Relaxed structures: R-3m RbErO2(10-14) on P-3m1 SrMg2N2(10-11)

4 cells of RbErO2(10-14) on 4 of SrMg2N2(10-11), with [20-2-1] along [1-210]; the film is strained by +3.1% and −4.9% in the plane and +1.4% along its normal. The learned potential PET-MAD placed the film on the substrate, for up to three pairs of terminations. DFT then relaxed up to 6 Å on each side of the interface, with the rest of the substrate held and the rest of the film rigid, and the same atoms of each slab alone.

The interface (32 Er, 56 Mg, 56 N, 64 O, 32 Rb and 28 Sr atoms), relaxed in r2SCAN+rVV10:
268
Lattice="-7.2053 0 0 0 -14.1214 0 0 0 53.76" pbc="T T F"
Mg -3.606 -11.346 7.449
Mg -0.004 -11.346 7.449
Mg -5.408 -4.285 7.449
Mg -1.805 -4.285 7.449
Sr -7.202 -8.206 7.911
Sr -3.6 -8.206 7.911
Sr -5.401 -1.145 7.911
Sr -1.798 -1.145 7.911
N -5.406 -10.405 7.957
N -1.804 -10.405 7.957
N -3.605 -3.344 7.957
N -0.002 -3.344 7.957
N -3.604 -13.306 8.361
N -0.002 -13.306 8.361
N -5.406 -6.245 8.361
N -1.803 -6.245 8.361
Mg -5.407 -12.379 9.041
Mg -1.805 -12.379 9.041
Mg -3.606 -5.318 9.041
Mg -0.003 -5.318 9.041
Mg -5.405 -9.897 10.036
Mg -1.802 -9.897 10.036
Mg -3.604 -2.837 10.036
Mg -0.001 -2.837 10.036
N -3.603 -8.95 10.726
N -0.001 -8.95 10.726
N -5.405 -1.889 10.726
N -1.802 -1.889 10.726
Sr -3.603 -13.992 10.916
Sr 0 -13.992 10.916
Sr -5.404 -6.932 10.916
Sr -1.802 -6.932 10.916
N -5.404 -11.894 11.095
N -1.802 -11.894 11.095
N -3.603 -4.833 11.095
N 0 -4.833 11.095
Mg -3.604 -10.938 11.734
Mg -0.001 -10.938 11.734
Mg -5.405 -3.877 11.734
Mg -1.802 -3.877 11.734
Mg -3.603 -8.533 12.868
Mg 0 -8.533 12.868
Mg -5.404 -1.472 12.868
Mg -1.801 -1.472 12.868
N -5.404 -7.57 13.553
N -1.801 -7.57 13.553
N -3.603 -0.509 13.553
N 0 -0.509 13.553
Sr -5.404 -12.575 13.7
Sr -1.801 -12.575 13.7
Sr -3.603 -5.515 13.7
Sr 0 -5.515 13.7
N -3.603 -10.52 13.847
N 0 -10.52 13.847
N -5.404 -3.459 13.847
N -1.801 -3.459 13.847
Mg -5.404 -9.557 14.532
Mg -1.801 -9.557 14.532
Mg -3.603 -2.497 14.532
Mg 0 -2.497 14.532
Mg -5.404 -7.154 15.667
Mg -1.801 -7.154 15.667
Mg -3.603 -0.094 15.667
Mg 0 -0.094 15.667
N -5.404 -13.252 16.352
N -1.801 -13.252 16.352
N -3.603 -6.191 16.352
N 0 -6.191 16.352
Sr -3.603 -11.197 16.499
Sr 0 -11.197 16.499
Sr -5.404 -4.136 16.499
Sr -1.801 -4.136 16.499
N -5.404 -9.142 16.646
N -1.801 -9.142 16.646
N -3.603 -2.081 16.646
N 0 -2.081 16.646
Mg -3.603 -8.178 17.331
Mg 0 -8.178 17.331
Mg -5.404 -1.118 17.331
Mg -1.801 -1.118 17.331
Mg -5.404 -12.836 18.466
Mg -1.801 -12.836 18.466
Mg -3.603 -5.776 18.466
Mg 0 -5.776 18.466
N -3.603 -11.873 19.151
N 0 -11.873 19.151
N -5.404 -4.812 19.151
N -1.801 -4.812 19.151
Sr -5.404 -9.818 19.297
Sr -1.801 -9.818 19.297
Sr -3.603 -2.757 19.297
Sr 0 -2.757 19.297
N -3.603 -7.763 19.445
N 0 -7.763 19.445
N -5.404 -0.702 19.445
N -1.801 -0.702 19.445
Mg -3.603 -13.861 20.129
Mg 0 -13.861 20.129
Mg -5.404 -6.8 20.129
Mg -1.801 -6.8 20.129
Mg -0.078 -11.457 21.262
Mg -3.692 -11.448 21.261
Mg -5.319 -4.403 21.268
Mg -1.711 -4.398 21.274
N -5.488 -10.51 21.939
N -1.886 -10.482 21.908
N -7.1 -3.448 21.941
N -3.532 -3.422 21.922
Sr -3.641 -8.4 22.087
Sr -0.051 -8.422 22.1
Sr -5.358 -1.356 22.078
Sr -1.76 -1.374 22.086
N -3.704 -13.458 22.27
N -0.084 -13.434 22.25
N -5.308 -6.388 22.268
N -1.705 -6.384 22.264
Mg -1.934 -12.48 22.923
Mg -5.523 -12.489 22.954
Mg -7.078 -5.443 22.964
Mg -3.468 -5.424 22.956
Mg -2.045 -10.054 23.985
Mg -5.577 -10.024 23.992
Mg -6.991 -2.982 24.003
Mg -3.397 -2.997 24.002
N -1.636 -2.098 24.599
N -3.78 -9.138 24.689
N -0.1 -9.134 24.727
N -5.303 -2.061 24.867
Sr -0.258 -0.021 24.921
Sr -3.826 -14.093 25.011
N -2.116 -11.988 24.979
Sr -5.164 -7.049 24.99
N -3.324 -4.928 25.027
N -5.662 -12.105 25.145
Sr -1.536 -7.08 25.078
N -6.899 -5.044 25.122
Mg -0.337 -11.059 25.558
Mg -1.455 -3.954 25.638
Mg -3.935 -11.018 25.686
Mg -5.069 -3.995 25.666
O -0.334 -0.133 27.367
O -0.349 -10.841 27.527
O -0.645 -7.273 27.476
O -0.728 -3.649 27.546
Rb -2.788 -1.939 27.492
Er -6.087 -12.547 27.599
Er -6.415 -8.97 27.568
Rb -2.736 -8.97 27.585
Er -6.341 -1.924 27.566
Er -6.639 -5.463 27.669
Rb -2.433 -12.621 27.817
O -4.639 -10.794 27.821
O -5.049 -7.193 27.794
Rb -2.933 -5.547 27.808
O -5.041 -3.803 27.77
O -4.756 -0.195 27.895
O -6.225 -12.532 29.843
O -6.299 -9.021 29.776
O -6.281 -1.944 29.785
O -6.378 -5.471 29.892
Er -4.842 -10.773 30.122
Er -4.952 -7.244 30.137
Er -4.94 -3.719 30.144
Er -4.85 -0.189 30.141
Rb -1.229 -10.759 30.173
Rb -1.322 -7.266 30.224
Rb -1.323 -3.674 30.216
Rb -1.223 -0.222 30.174
O -3.424 -12.539 30.49
O -3.484 -8.974 30.461
O -3.528 -5.481 30.473
O -3.476 -1.979 30.465
O -4.959 -10.796 32.41
O -4.959 -7.266 32.41
O -4.959 -3.736 32.41
O -4.959 -0.205 32.41
Rb -7.105 -12.525 32.71
Er -3.503 -12.527 32.709
Rb -7.105 -8.994 32.71
Er -3.503 -8.996 32.709
Rb -7.105 -5.464 32.71
Er -3.503 -5.466 32.709
Rb -7.105 -1.934 32.71
Er -3.503 -1.936 32.709
O -2.05 -10.725 33.012
O -2.05 -7.195 33.012
O -2.05 -3.664 33.012
O -2.05 -0.134 33.012
O -3.488 -12.561 34.975
O -3.488 -9.031 34.975
O -3.488 -5.501 34.975
O -3.488 -1.97 34.975
Rb -5.634 -10.76 35.276
Er -2.032 -10.762 35.275
Rb -5.634 -7.229 35.276
Er -2.032 -7.231 35.275
Rb -5.634 -3.699 35.276
Er -2.032 -3.701 35.275
Rb -5.634 -0.169 35.276
Er -2.032 -0.171 35.275
O -0.579 -12.49 35.578
O -0.579 -8.96 35.578
O -0.579 -5.429 35.578
O -0.579 -1.899 35.578
O -2.017 -10.796 37.541
O -2.017 -7.266 37.541
O -2.017 -3.736 37.541
O -2.017 -0.205 37.541
Rb -4.163 -12.525 37.842
Er -0.561 -12.527 37.841
Rb -4.163 -8.994 37.842
Er -0.561 -8.996 37.841
Rb -4.163 -5.464 37.842
Er -0.561 -5.466 37.841
Rb -4.163 -1.934 37.842
Er -0.561 -1.936 37.841
O -6.313 -10.725 38.144
O -6.313 -7.195 38.144
O -6.313 -3.664 38.144
O -6.313 -0.134 38.144
O -0.546 -12.561 40.107
O -0.546 -9.031 40.107
O -0.546 -5.501 40.107
O -0.546 -1.97 40.107
Er -6.295 -10.762 40.407
Rb -2.693 -10.76 40.407
Er -6.295 -7.231 40.407
Rb -2.693 -7.229 40.407
Er -6.295 -3.701 40.407
Rb -2.693 -3.699 40.407
Er -6.295 -0.171 40.407
Rb -2.693 -0.169 40.407
O -4.842 -12.49 40.709
O -4.842 -8.96 40.709
O -4.842 -5.429 40.709
O -4.842 -1.899 40.709
O -6.314 -10.746 42.686
O -6.314 -7.216 42.686
O -6.314 -3.686 42.686
O -6.314 -0.155 42.686
Er -4.925 -12.513 43.036
Er -4.925 -8.982 43.036
Er -4.925 -5.452 43.036
Er -4.925 -1.922 43.036
Rb -1.216 -12.517 43.095
Rb -1.216 -8.987 43.095
Rb -1.216 -5.457 43.095
Rb -1.216 -1.926 43.095
O -3.433 -10.747 43.326
O -3.433 -7.217 43.326
O -3.433 -3.686 43.326
O -3.433 -0.156 43.326
O -4.89 -12.515 45.325
O -4.89 -8.984 45.325
O -4.89 -5.454 45.325
O -4.89 -1.924 45.325
Er -3.353 -10.746 45.486
Er -3.353 -7.216 45.486
Er -3.353 -3.685 45.486
Er -3.353 -0.155 45.486
O -2.01 -12.515 45.809
O -2.01 -8.984 45.809
O -2.01 -5.454 45.809
O -2.01 -1.924 45.809
Rb -6.993 -10.747 46.195
Rb -6.993 -7.217 46.195
Rb -6.993 -3.687 46.195
Rb -6.993 -0.156 46.195

The strained slab of R-3m RbErO2(10-14) alone (32 Er, 64 O and 32 Rb atoms), relaxed in r2SCAN+rVV10:
128
Lattice="-7.2053 0 0 0 -14.1214 0 0 0 33.6" pbc="T T F"
Rb -2.767 -12.537 7.366
Rb -2.767 -9.006 7.355
Rb -2.767 -5.476 7.364
Rb -2.767 -1.946 7.357
O -0.513 -10.771 7.681
O -0.513 -7.241 7.681
O -0.513 -3.71 7.681
O -0.513 -0.18 7.681
Er -6.396 -12.536 7.993
Er -6.396 -9.006 7.993
Er -6.396 -5.475 7.993
Er -6.396 -1.945 7.993
O -4.894 -10.772 8.127
O -4.894 -7.241 8.127
O -4.894 -3.711 8.127
O -4.894 -0.181 8.127
O -6.311 -12.536 10.108
O -6.31 -9.006 10.108
O -6.311 -5.475 10.108
O -6.31 -1.945 10.108
Er -4.835 -10.771 10.386
Rb -1.333 -10.767 10.361
Er -4.835 -7.241 10.386
Rb -1.332 -7.237 10.361
Er -4.835 -3.71 10.386
Rb -1.333 -3.706 10.361
Er -4.835 -0.18 10.386
Rb -1.332 -0.176 10.361
O -3.463 -12.536 10.703
O -3.463 -9.005 10.704
O -3.463 -5.475 10.703
O -3.463 -1.944 10.704
O -4.923 -10.792 12.655
O -4.923 -7.261 12.655
O -4.923 -3.731 12.655
O -4.923 -0.201 12.655
Rb -7.069 -12.52 12.956
Er -3.467 -12.522 12.955
Rb -7.069 -8.99 12.956
Er -3.467 -8.992 12.955
Rb -7.069 -5.459 12.956
Er -3.467 -5.462 12.955
Rb -7.069 -1.929 12.956
Er -3.467 -1.931 12.955
O -2.014 -10.72 13.258
O -2.014 -7.19 13.258
O -2.014 -3.659 13.258
O -2.014 -0.129 13.258
O -3.452 -12.557 15.221
O -3.452 -9.026 15.221
O -3.452 -5.496 15.221
O -3.452 -1.966 15.221
Rb -5.598 -10.755 15.521
Er -1.996 -10.757 15.521
Rb -5.598 -7.225 15.521
Er -1.996 -7.227 15.521
Rb -5.598 -3.694 15.521
Er -1.996 -3.696 15.521
Rb -5.598 -0.164 15.521
Er -1.996 -0.166 15.521
O -0.543 -12.485 15.823
O -0.543 -8.955 15.823
O -0.543 -5.425 15.823
O -0.543 -1.894 15.823
O -1.981 -10.792 17.787
O -1.981 -7.261 17.787
O -1.981 -3.731 17.787
O -1.981 -0.201 17.787
Rb -4.128 -12.52 18.087
Er -0.525 -12.522 18.086
Rb -4.128 -8.99 18.087
Er -0.525 -8.992 18.086
Rb -4.128 -5.459 18.087
Er -0.525 -5.462 18.086
Rb -4.128 -1.929 18.087
Er -0.525 -1.931 18.086
O -6.277 -10.72 18.389
O -6.277 -7.19 18.389
O -6.277 -3.659 18.389
O -6.277 -0.129 18.389
O -0.51 -12.557 20.352
O -0.51 -9.026 20.352
O -0.51 -5.496 20.352
O -0.51 -1.966 20.352
Er -6.26 -10.757 20.652
Rb -2.657 -10.755 20.653
Er -6.26 -7.227 20.652
Rb -2.657 -7.225 20.653
Er -6.26 -3.696 20.652
Rb -2.657 -3.694 20.653
Er -6.26 -0.166 20.652
Rb -2.657 -0.164 20.653
O -4.806 -12.485 20.955
O -4.806 -8.955 20.955
O -4.806 -5.425 20.955
O -4.806 -1.894 20.955
O -6.278 -10.742 22.932
O -6.278 -7.212 22.932
O -6.278 -3.681 22.932
O -6.278 -0.151 22.932
Er -4.889 -12.508 23.281
Rb -1.18 -12.512 23.34
Er -4.889 -8.978 23.281
Rb -1.18 -8.982 23.34
Rb -1.18 -5.452 23.34
Er -4.889 -5.447 23.281
Er -4.889 -1.917 23.281
Rb -1.18 -1.921 23.34
O -3.397 -10.742 23.571
O -3.397 -7.212 23.571
O -3.397 -3.682 23.571
O -3.397 -0.151 23.571
O -4.854 -12.51 25.57
O -4.854 -8.98 25.57
O -4.854 -5.449 25.57
O -4.854 -1.919 25.57
Er -3.317 -10.741 25.731
Er -3.317 -7.211 25.731
Er -3.317 -3.681 25.731
Er -3.317 -0.15 25.731
O -1.974 -12.51 26.055
O -1.974 -8.979 26.055
O -1.974 -5.449 26.055
O -1.974 -1.919 26.055
Rb -6.957 -10.743 26.441
Rb -6.957 -7.212 26.441
Rb -6.957 -3.682 26.441
Rb -6.957 -0.152 26.441
